Relaxed structures: I41/amd Mo2N(001) on Fdd2 Y3Ge5(001)

3 cells of Mo2N(001) on 1 of Y3Ge5(001), with [110] along [100]; the film is strained by −4.1% and −4.5% in the plane and +7.1% along its normal. The learned potential PET-MAD placed the film on the substrate, for up to three pairs of terminations. DFT then relaxed up to 6 Å on each side of the interface, with the rest of the substrate held and the rest of the film rigid, and the same atoms of each slab alone.

The interface (20 Ge, 36 Mo, 18 N and 12 Y atoms), relaxed in r2SCAN+rVV10:
86
Lattice="5.7444 0 0 -2.8722 8.6555 0 0 0 38.4" pbc="T T F"
Ge 1.438 1.596 6.756
Ge 1.439 7.066 6.755
Y 4.266 1.355 7.777
Y -1.39 7.3 7.791
Y 1.438 4.33 7.993
Ge -1.435 4.328 8.655
Ge 1.263 1.289 9.184
Ge 1.608 7.368 9.185
Ge 2.96 2.829 10.238
Ge -0.089 5.826 10.238
Y -0.036 2.88 11.319
Y 2.907 5.777 11.316
Y 2.872 0.001 11.405
Ge 0 0 12.21
Ge 2.526 3.21 12.72
Ge 0.346 5.446 12.72
Ge 4.303 1.514 13.664
Ge -1.431 7.142 13.664
Y 1.352 1.413 14.709
Y 1.518 7.245 14.709
Y 4.307 4.329 14.799
Ge 1.434 4.329 15.533
Ge 3.891 1.071 16.193
Ge -1.024 7.587 16.192
Ge -0.025 2.817 16.917
Ge 2.893 5.841 16.917
Y 5.742 0.003 18.302
Y 2.851 2.93 18.257
Y 0.016 5.732 18.257
Ge 2.869 0.004 19.15
Ge -0.018 2.891 19.337
Ge 2.883 5.773 19.337
N 5.74 0.005 20.833
N 2.868 2.883 20.813
N -0.004 5.782 20.812
Mo 4.296 1.438 21.032
Mo 1.432 4.333 21.009
Mo -1.432 7.228 21.033
Mo 1.44 1.439 21.061
Mo 4.304 4.333 21.068
Mo 1.423 7.228 21.061
Mo 2.869 0.004 22.891
Mo 5.74 0.005 22.946
Mo 0.007 2.88 22.878
Mo 2.867 2.892 22.927
Mo -0.003 5.774 22.927
Mo 2.86 5.784 22.878
N 4.302 1.451 23.209
N 1.432 4.333 23.209
N -1.438 7.215 23.209
N 2.866 0.007 25.017
N -0.007 2.896 25
N 2.868 5.775 25
Mo 1.427 1.448 25.245
Mo 1.431 7.22 25.245
Mo 4.301 4.334 25.255
Mo 4.306 1.451 25.365
Mo 1.428 4.337 25.359
Mo -1.45 7.225 25.365
Mo 5.738 0.006 27.132
Mo 2.866 2.891 27.132
Mo -0.007 5.776 27.132
Mo 2.867 0.01 27.193
Mo -0.005 2.896 27.193
Mo 2.867 5.781 27.193
N 1.427 1.451 27.406
N 4.299 4.336 27.406
N 1.427 7.221 27.406
N 5.733 0.013 29.281
N 2.861 2.898 29.281
N -0.011 5.783 29.281
Mo 4.297 1.453 29.427
Mo 1.424 4.338 29.427
Mo -1.448 7.223 29.427
Mo 1.43 1.452 29.558
Mo 4.303 4.337 29.558
Mo 1.43 7.222 29.558
Mo 0.002 0.017 31.332
Mo -0.001 2.884 31.348
Mo 2.874 2.902 31.332
Mo 0.002 5.787 31.332
Mo 2.872 5.769 31.348
Mo -0.001 8.654 31.348
N 4.297 1.45 31.72
N 1.425 4.335 31.72
N -1.447 7.22 31.72

The strained slab of I41/amd Mo2N(001) alone (36 Mo and 18 N atoms), relaxed in r2SCAN+rVV10:
54
Lattice="5.7444 0 0 -2.8722 8.6555 0 0 0 24" pbc="T T F"
N 5.733 0.012 6.494
N 2.861 2.897 6.494
N -0.011 5.783 6.494
Mo 1.426 1.455 6.919
Mo 4.299 1.457 6.871
Mo 1.428 4.343 6.871
Mo 4.298 4.34 6.919
Mo -1.446 7.227 6.871
Mo 1.426 7.225 6.919
Mo 2.861 0.013 8.608
Mo -0.01 2.898 8.608
Mo 2.862 5.783 8.609
Mo 5.733 0.012 8.767
Mo 2.862 2.897 8.767
Mo -0.011 5.782 8.766
N 4.298 1.455 8.947
N 1.426 4.34 8.947
N -1.446 7.225 8.947
N 2.864 0.013 10.806
N -0.009 2.898 10.806
N 2.864 5.783 10.806
Mo 1.427 1.455 11.016
Mo 4.299 4.34 11.016
Mo 1.427 7.225 11.016
Mo 4.298 1.458 11.147
Mo 1.425 4.343 11.147
Mo -1.447 7.228 11.147
Mo 5.734 0.011 12.908
Mo 2.862 2.897 12.908
Mo -0.01 5.782 12.908
Mo 2.864 0.016 12.97
Mo -0.008 2.901 12.97
Mo 2.864 5.786 12.97
N 1.424 1.456 13.182
N 4.296 4.342 13.182
N 1.424 7.227 13.182
N 5.729 0.018 15.058
N 2.857 2.904 15.058
N -0.015 5.789 15.058
Mo 4.293 1.459 15.204
Mo 1.421 4.344 15.204
Mo -1.451 7.229 15.204
Mo 1.427 1.457 15.335
Mo 4.299 4.343 15.335
Mo 1.427 7.228 15.335
Mo -0.002 0.022 17.108
Mo 2.868 0.004 17.125
Mo -0.004 2.889 17.125
Mo 2.87 2.908 17.108
Mo -0.002 5.793 17.108
Mo 2.868 5.774 17.125
N 4.294 1.455 17.497
N 1.422 4.34 17.497
N -1.451 7.226 17.497
